Relaxed surfaces of AgBiS2 (C2/c)

Miller indices refer to the conventional cell with roughly a = 7.0 Å, b = 4.1 Å, c = 12.7 Å, beta = 97.1°. A slab's termination, or an adsorbate's site, needn't be the most stable one. Unless it was free, the lattice is the bulk crystal's, which may come from another functional.

A (101) slab (6 Ag, 6 Bi and 12 S atoms), relaxed in r2SCAN+rVV10:
24
Lattice="4.0703 0 0 0 15.3742 0 0 0 20.1865" pbc="T T F"
Bi 1.001 0.838 7.218
Bi 1.034 8.525 7.218
S 3.472 6.395 7.292
S 2.633 14.082 7.292
S 2.705 2.762 7.443
Ag 1.109 4.636 7.431
S 3.4 10.449 7.443
Ag 0.927 12.324 7.431
S 0.782 0.811 9.815
S 1.253 8.498 9.815
Ag 3.053 2.707 10.093
Bi 3.26 6.55 10.093
Ag 3.053 10.394 10.093
Bi 2.845 14.237 10.093
S 1.253 4.603 10.371
S 0.782 12.29 10.371
S 3.4 2.651 12.744
S 2.705 10.339 12.744
Ag 0.927 0.777 12.756
Ag 1.109 8.464 12.756
S 3.472 6.705 12.895
S 2.633 14.392 12.895
Bi 1.034 4.575 12.968
Bi 1.001 12.262 12.968

A (101) slab with O added as an adsorbate (12 Ag, 12 Bi, 1 O and 24 S atoms), relaxed in r2SCAN+rVV10 with the first 32 atoms held:
49
Lattice="8.1405 0 0 0 15.3742 0 0 0 20.1865" pbc="T T F"
Bi 1.001 0.838 5.968
Bi 5.072 0.838 5.968
S 3.472 6.395 6.042
S 7.542 6.395 6.042
Bi 1.034 8.525 5.968
Bi 5.104 8.525 5.968
S 2.633 14.082 6.042
S 6.704 14.082 6.042
S 2.705 2.762 6.193
S 6.776 2.762 6.193
Ag 1.109 4.636 6.181
Ag 5.179 4.636 6.181
S 3.4 10.449 6.193
S 7.47 10.449 6.193
Ag 0.927 12.324 6.181
Ag 4.997 12.324 6.181
S 0.782 0.811 8.565
S 4.852 0.811 8.565
S 1.253 8.498 8.565
S 5.323 8.498 8.565
Ag 3.053 2.707 8.843
Ag 7.123 2.707 8.843
Bi 3.26 6.55 8.843
Bi 7.331 6.55 8.843
Ag 3.053 10.394 8.843
Ag 7.123 10.394 8.843
Bi 2.845 14.237 8.843
Bi 6.915 14.237 8.843
S 1.253 4.603 9.121
S 5.323 4.603 9.121
S 0.782 12.29 9.121
S 4.852 12.29 9.121
S 7.449 2.509 11.443
Ag 4.988 0.598 11.499
Ag 0.923 0.662 11.508
S 3.403 2.464 11.474
Ag 5.411 8.359 11.545
Ag 1.002 8.527 11.501
S 6.863 10.318 11.487
S 2.745 10.392 11.473
S 3.31 7.215 11.574
S 6.757 14.316 11.648
Bi 5.175 4.278 11.728
Bi 1.026 4.474 11.725
S 7.518 6.613 11.667
Bi 5.084 12.193 11.721
Bi 1.016 12.264 11.725
S 2.681 14.343 11.658
O 3.351 5.591 11.904

A (101) slab with O added as an adsorbate (12 Ag, 12 Bi, 1 O and 24 S atoms), relaxed in r2SCAN+rVV10 with the first 32 atoms held:
49
Lattice="8.1405 0 0 0 15.3742 0 0 0 20.1865" pbc="T T F"
Bi 1.001 0.838 5.968
Bi 5.072 0.838 5.968
S 3.472 6.395 6.042
S 7.542 6.395 6.042
Bi 1.034 8.525 5.968
Bi 5.104 8.525 5.968
S 2.633 14.082 6.042
S 6.704 14.082 6.042
S 2.705 2.762 6.193
S 6.776 2.762 6.193
Ag 1.109 4.636 6.181
Ag 5.179 4.636 6.181
S 3.4 10.449 6.193
S 7.47 10.449 6.193
Ag 0.927 12.324 6.181
Ag 4.997 12.324 6.181
S 0.782 0.811 8.565
S 4.852 0.811 8.565
S 1.253 8.498 8.565
S 5.323 8.498 8.565
Ag 3.053 2.707 8.843
Ag 7.123 2.707 8.843
Bi 3.26 6.55 8.843
Bi 7.331 6.55 8.843
Ag 3.053 10.394 8.843
Ag 7.123 10.394 8.843
Bi 2.845 14.237 8.843
Bi 6.915 14.237 8.843
S 1.253 4.603 9.121
S 5.323 4.603 9.121
S 0.782 12.29 9.121
S 4.852 12.29 9.121
S 7.301 2.922 11.382
Ag 4.969 0.733 11.533
S 3.37 2.605 11.485
Ag 1.085 8.514 11.501
Ag 5.117 8.496 11.477
S 6.798 10.3 11.473
S 2.733 10.353 11.494
S 3.338 6.811 11.582
S 7.496 6.762 11.644
S 6.699 14.368 11.626
Bi 1.04 4.751 11.716
Bi 1.021 12.241 11.72
Bi 5.092 12.228 11.721
S 2.724 14.299 11.659
Bi 5.024 4.566 11.756
Ag 0.967 0.483 11.947
O 7.63 1.928 12.57

A (101) slab with O added as an adsorbate (12 Ag, 12 Bi, 1 O and 24 S atoms), relaxed in r2SCAN+rVV10 with the first 32 atoms held:
49
Lattice="8.1405 0 0 0 15.3742 0 0 0 20.1865" pbc="T T F"
Bi 1.001 0.838 5.968
Bi 5.072 0.838 5.968
S 3.472 6.395 6.042
S 7.542 6.395 6.042
Bi 1.034 8.525 5.968
Bi 5.104 8.525 5.968
S 2.633 14.082 6.042
S 6.704 14.082 6.042
S 2.705 2.762 6.193
S 6.776 2.762 6.193
Ag 1.109 4.636 6.181
Ag 5.179 4.636 6.181
S 3.4 10.449 6.193
S 7.47 10.449 6.193
Ag 0.927 12.324 6.181
Ag 4.997 12.324 6.181
S 0.782 0.811 8.565
S 4.852 0.811 8.565
S 1.253 8.498 8.565
S 5.323 8.498 8.565
Ag 3.053 2.707 8.843
Ag 7.123 2.707 8.843
Bi 3.26 6.55 8.843
Bi 7.331 6.55 8.843
Ag 3.053 10.394 8.843
Ag 7.123 10.394 8.843
Bi 2.845 14.237 8.843
Bi 6.915 14.237 8.843
S 1.253 4.603 9.121
S 5.323 4.603 9.121
S 0.782 12.29 9.121
S 4.852 12.29 9.121
S 3.319 10.167 11.362
Ag 0.978 0.78 11.485
Ag 5.026 0.808 11.466
S 3.333 2.589 11.481
S 7.456 2.643 11.475
Ag 5.263 8.281 11.515
S 6.718 10.371 11.499
S 3.401 6.585 11.643
Ag 0.731 8.552 11.562
S 6.8 14.505 11.591
Bi 5.053 4.51 11.717
Bi 1.028 4.554 11.719
S 7.445 6.631 11.659
Bi 4.938 12.276 11.747
Bi 0.655 12.411 11.726
S 2.63 14.291 11.655
O 1.811 10.464 11.995

A (101) slab with S added as an adsorbate (12 Ag, 12 Bi and 25 S atoms), relaxed in r2SCAN+rVV10 with the first 32 atoms held:
49
Lattice="8.1405 0 0 0 15.3742 0 0 0 20.1865" pbc="T T F"
Bi 1.001 0.838 5.968
Bi 5.072 0.838 5.968
S 3.472 6.395 6.042
S 7.542 6.395 6.042
Bi 1.034 8.525 5.968
Bi 5.104 8.525 5.968
S 2.633 14.082 6.042
S 6.704 14.082 6.042
S 2.705 2.762 6.193
S 6.776 2.762 6.193
Ag 1.109 4.636 6.181
Ag 5.179 4.636 6.181
S 3.4 10.449 6.193
S 7.47 10.449 6.193
Ag 0.927 12.324 6.181
Ag 4.997 12.324 6.181
S 0.782 0.811 8.565
S 4.852 0.811 8.565
S 1.253 8.498 8.565
S 5.323 8.498 8.565
Ag 3.053 2.707 8.843
Ag 7.123 2.707 8.843
Bi 3.26 6.55 8.843
Bi 7.331 6.55 8.843
Ag 3.053 10.394 8.843
Ag 7.123 10.394 8.843
Bi 2.845 14.237 8.843
Bi 6.915 14.237 8.843
S 1.253 4.603 9.121
S 5.323 4.603 9.121
S 0.782 12.29 9.121
S 4.852 12.29 9.121
S 2.861 10.543 11.427
Ag 0.999 0.839 11.508
Ag 5.087 0.79 11.485
S 3.395 2.602 11.465
S 7.46 2.644 11.492
Ag 5.161 8.433 11.541
S 6.768 10.307 11.48
S 3.447 6.681 11.631
S 6.834 14.415 11.611
Bi 1.024 4.554 11.722
Bi 5.076 4.562 11.724
S 7.451 6.596 11.656
S 2.673 14.415 11.662
Bi 5.122 12.271 11.759
Bi 0.996 12.364 11.759
Ag 0.794 8.314 12.398
S 2.297 9.91 13.357

A (101) slab with S added as an adsorbate (12 Ag, 12 Bi and 25 S atoms), relaxed in r2SCAN+rVV10 with the first 32 atoms held:
49
Lattice="8.1405 0 0 0 15.3742 0 0 0 20.1865" pbc="T T F"
Bi 1.001 0.838 5.968
Bi 5.072 0.838 5.968
S 3.472 6.395 6.042
S 7.542 6.395 6.042
Bi 1.034 8.525 5.968
Bi 5.104 8.525 5.968
S 2.633 14.082 6.042
S 6.704 14.082 6.042
S 2.705 2.762 6.193
S 6.776 2.762 6.193
Ag 1.109 4.636 6.181
Ag 5.179 4.636 6.181
S 3.4 10.449 6.193
S 7.47 10.449 6.193
Ag 0.927 12.324 6.181
Ag 4.997 12.324 6.181
S 0.782 0.811 8.565
S 4.852 0.811 8.565
S 1.253 8.498 8.565
S 5.323 8.498 8.565
Ag 3.053 2.707 8.843
Ag 7.123 2.707 8.843
Bi 3.26 6.55 8.843
Bi 7.331 6.55 8.843
Ag 3.053 10.394 8.843
Ag 7.123 10.394 8.843
Bi 2.845 14.237 8.843
Bi 6.915 14.237 8.843
S 1.253 4.603 9.121
S 5.323 4.603 9.121
S 0.782 12.29 9.121
S 4.852 12.29 9.121
Ag 5.159 0.724 11.546
Ag 0.979 0.781 11.545
S 7.508 2.623 11.529
Ag 1.081 8.441 11.52
Ag 5.144 8.49 11.494
S 2.705 10.306 11.472
S 6.793 10.306 11.488
S 3.555 2.567 11.56
S 2.662 14.375 11.646
S 7.54 6.64 11.706
S 3.478 6.708 11.658
Bi 5.088 12.223 11.719
Bi 1.022 12.255 11.722
S 6.775 14.3 11.66
Bi 1.066 4.562 11.762
Bi 5.16 4.668 11.884
S 3.386 3.259 13.559

A (101) slab (12 Ag, 12 Bi and 24 S atoms), relaxed in r2SCAN+rVV10 with the first 32 atoms held:
48
Lattice="8.1405 0 0 0 15.3742 0 0 0 20.1865" pbc="T T F"
Bi 1.001 0.838 5.968
Bi 5.072 0.838 5.968
S 3.472 6.395 6.042
S 7.542 6.395 6.042
Bi 1.034 8.525 5.968
Bi 5.104 8.525 5.968
S 2.633 14.082 6.042
S 6.704 14.082 6.042
S 2.705 2.762 6.193
S 6.776 2.762 6.193
Ag 1.109 4.636 6.181
Ag 5.179 4.636 6.181
S 3.4 10.449 6.193
S 7.47 10.449 6.193
Ag 0.927 12.324 6.181
Ag 4.997 12.324 6.181
S 0.782 0.811 8.565
S 4.852 0.811 8.565
S 1.253 8.498 8.565
S 5.323 8.498 8.565
Ag 3.053 2.707 8.843
Ag 7.123 2.707 8.843
Bi 3.26 6.55 8.843
Bi 7.331 6.55 8.843
Ag 3.053 10.394 8.843
Ag 7.123 10.394 8.843
Bi 2.845 14.237 8.843
Bi 6.915 14.237 8.843
S 1.253 4.603 9.121
S 5.323 4.603 9.121
S 0.782 12.29 9.121
S 4.852 12.29 9.121
Ag 0.916 0.761 11.503
Ag 4.991 0.763 11.502
S 3.403 2.646 11.494
S 7.475 2.647 11.489
Ag 5.184 8.446 11.5
Ag 1.104 8.47 11.527
S 2.709 10.337 11.493
S 6.769 10.333 11.491
S 3.474 6.692 11.643
S 7.549 6.699 11.646
S 2.627 14.382 11.643
S 6.7 14.381 11.645
Bi 1.041 4.568 11.719
Bi 5.109 4.565 11.719
Bi 0.996 12.253 11.719
Bi 5.065 12.253 11.719

A (101) slab (12 Ag, 12 Bi and 24 S atoms), relaxed in HSE06+D4 with the first 32 atoms held:
48
Lattice="8.1405 0 0 0 15.3742 0 0 0 20.1865" pbc="T T F"
Bi 1.001 0.838 5.968
Bi 5.072 0.838 5.968
S 3.472 6.395 6.042
S 7.542 6.395 6.042
Bi 1.034 8.525 5.968
Bi 5.104 8.525 5.968
S 2.633 14.082 6.042
S 6.704 14.082 6.042
S 2.705 2.762 6.193
S 6.776 2.762 6.193
Ag 1.109 4.636 6.181
Ag 5.179 4.636 6.181
S 3.4 10.449 6.193
S 7.47 10.449 6.193
Ag 0.927 12.324 6.181
Ag 4.997 12.324 6.181
S 0.782 0.811 8.565
S 4.852 0.811 8.565
S 1.253 8.498 8.565
S 5.323 8.498 8.565
Ag 3.053 2.707 8.843
Ag 7.123 2.707 8.843
Bi 3.26 6.55 8.843
Bi 7.331 6.55 8.843
Ag 3.053 10.394 8.843
Ag 7.123 10.394 8.843
Bi 2.845 14.237 8.843
Bi 6.915 14.237 8.843
S 1.253 4.603 9.121
S 5.323 4.603 9.121
S 0.782 12.29 9.121
S 4.852 12.29 9.121
Ag 0.94 0.783 11.519
Ag 5.01 0.783 11.519
S 3.437 2.67 11.479
S 7.507 2.67 11.479
Ag 1.095 8.47 11.519
Ag 5.166 8.47 11.519
S 2.669 10.357 11.479
S 6.739 10.357 11.479
S 3.504 6.673 11.611
S 7.574 6.673 11.611
S 2.602 14.36 11.611
S 6.672 14.36 11.611
Bi 1.051 4.573 11.687
Bi 5.122 4.573 11.687
Bi 0.984 12.26 11.687
Bi 5.054 12.26 11.687

A (101) slab with O added as an adsorbate (12 Ag, 12 Bi, 1 O and 24 S atoms), relaxed in HSE06+D4 with the first 32 atoms held:
49
Lattice="8.1405 0 0 0 15.3742 0 0 0 20.1865" pbc="T T F"
Bi 1.001 0.838 5.968
Bi 5.072 0.838 5.968
S 3.472 6.395 6.042
S 7.542 6.395 6.042
Bi 1.034 8.525 5.968
Bi 5.104 8.525 5.968
S 2.633 14.082 6.042
S 6.704 14.082 6.042
S 2.705 2.762 6.193
S 6.776 2.762 6.193
Ag 1.109 4.636 6.181
Ag 5.179 4.636 6.181
S 3.4 10.449 6.193
S 7.47 10.449 6.193
Ag 0.927 12.324 6.181
Ag 4.997 12.324 6.181
S 0.782 0.811 8.565
S 4.852 0.811 8.565
S 1.253 8.498 8.565
S 5.323 8.498 8.565
Ag 3.053 2.707 8.843
Ag 7.123 2.707 8.843
Bi 3.26 6.55 8.843
Bi 7.331 6.55 8.843
Ag 3.053 10.394 8.843
Ag 7.123 10.394 8.843
Bi 2.845 14.237 8.843
Bi 6.915 14.237 8.843
S 1.253 4.603 9.121
S 5.323 4.603 9.121
S 0.782 12.29 9.121
S 4.852 12.29 9.121
S 7.48 2.526 11.443
Ag 0.89 0.632 11.522
Ag 4.98 0.61 11.517
S 3.421 2.493 11.461
S 3.353 7.215 11.532
Ag 1.042 8.511 11.534
S 2.747 10.411 11.473
S 6.841 10.36 11.468
S 7.548 6.601 11.63
Ag 5.457 8.364 11.577
S 2.663 14.33 11.616
S 6.738 14.314 11.614
Bi 5.176 4.284 11.693
Bi 1.032 4.469 11.69
Bi 5.077 12.202 11.686
Bi 1.019 12.258 11.69
O 3.387 5.61 11.875

A (101) slab with S added as an adsorbate (12 Ag, 12 Bi and 25 S atoms), relaxed in HSE06+D4 with the first 32 atoms held:
49
Lattice="8.1405 0 0 0 15.3742 0 0 0 20.1865" pbc="T T F"
Bi 1.001 0.838 5.968
Bi 5.072 0.838 5.968
S 3.472 6.395 6.042
S 7.542 6.395 6.042
Bi 1.034 8.525 5.968
Bi 5.104 8.525 5.968
S 2.633 14.082 6.042
S 6.704 14.082 6.042
S 2.705 2.762 6.193
S 6.776 2.762 6.193
Ag 1.109 4.636 6.181
Ag 5.179 4.636 6.181
S 3.4 10.449 6.193
S 7.47 10.449 6.193
Ag 0.927 12.324 6.181
Ag 4.997 12.324 6.181
S 0.782 0.811 8.565
S 4.852 0.811 8.565
S 1.253 8.498 8.565
S 5.323 8.498 8.565
Ag 3.053 2.707 8.843
Ag 7.123 2.707 8.843
Bi 3.26 6.55 8.843
Bi 7.331 6.55 8.843
Ag 3.053 10.394 8.843
Ag 7.123 10.394 8.843
Bi 2.845 14.237 8.843
Bi 6.915 14.237 8.843
S 1.253 4.603 9.121
S 5.323 4.603 9.121
S 0.782 12.29 9.121
S 4.852 12.29 9.121
S 2.824 10.613 11.423
Ag 5.089 0.815 11.498
Ag 0.999 0.856 11.524
S 3.421 2.634 11.452
S 7.482 2.665 11.481
S 6.733 10.333 11.467
S 7.476 6.574 11.619
S 3.47 6.658 11.596
Ag 5.147 8.447 11.566
S 2.639 14.413 11.622
S 6.804 14.416 11.57
Bi 1.028 4.555 11.688
Bi 5.088 4.569 11.691
Bi 5.115 12.281 11.72
Bi 0.971 12.404 11.714
Ag 0.844 8.263 12.363
S 2.352 9.857 13.301

A (101) slab with S added as an adsorbate (12 Ag, 12 Bi and 25 S atoms), relaxed in HSE06+D4 with the first 32 atoms held:
49
Lattice="8.1405 0 0 0 15.3742 0 0 0 20.1865" pbc="T T F"
Bi 1.001 0.838 5.968
Bi 5.072 0.838 5.968
S 3.472 6.395 6.042
S 7.542 6.395 6.042
Bi 1.034 8.525 5.968
Bi 5.104 8.525 5.968
S 2.633 14.082 6.042
S 6.704 14.082 6.042
S 2.705 2.762 6.193
S 6.776 2.762 6.193
Ag 1.109 4.636 6.181
Ag 5.179 4.636 6.181
S 3.4 10.449 6.193
S 7.47 10.449 6.193
Ag 0.927 12.324 6.181
Ag 4.997 12.324 6.181
S 0.782 0.811 8.565
S 4.852 0.811 8.565
S 1.253 8.498 8.565
S 5.323 8.498 8.565
Ag 3.053 2.707 8.843
Ag 7.123 2.707 8.843
Bi 3.26 6.55 8.843
Bi 7.331 6.55 8.843
Ag 3.053 10.394 8.843
Ag 7.123 10.394 8.843
Bi 2.845 14.237 8.843
Bi 6.915 14.237 8.843
S 1.253 4.603 9.121
S 5.323 4.603 9.121
S 0.782 12.29 9.121
S 4.852 12.29 9.121
S 3.485 2.646 11.514
Ag 1.057 8.506 11.509
Ag 5.123 8.472 11.533
S 2.689 10.329 11.478
S 6.746 10.327 11.458
Ag 1.135 0.744 11.564
Ag 5.076 0.794 11.555
S 7.67 2.572 11.578
S 7.577 6.684 11.616
S 2.681 14.271 11.624
S 6.708 14.345 11.611
Bi 5.148 4.579 11.727
S 3.492 6.626 11.669
Bi 1.001 12.23 11.688
Bi 5.081 12.256 11.69
Bi 1.106 4.673 11.842
S 7.458 3.336 13.526
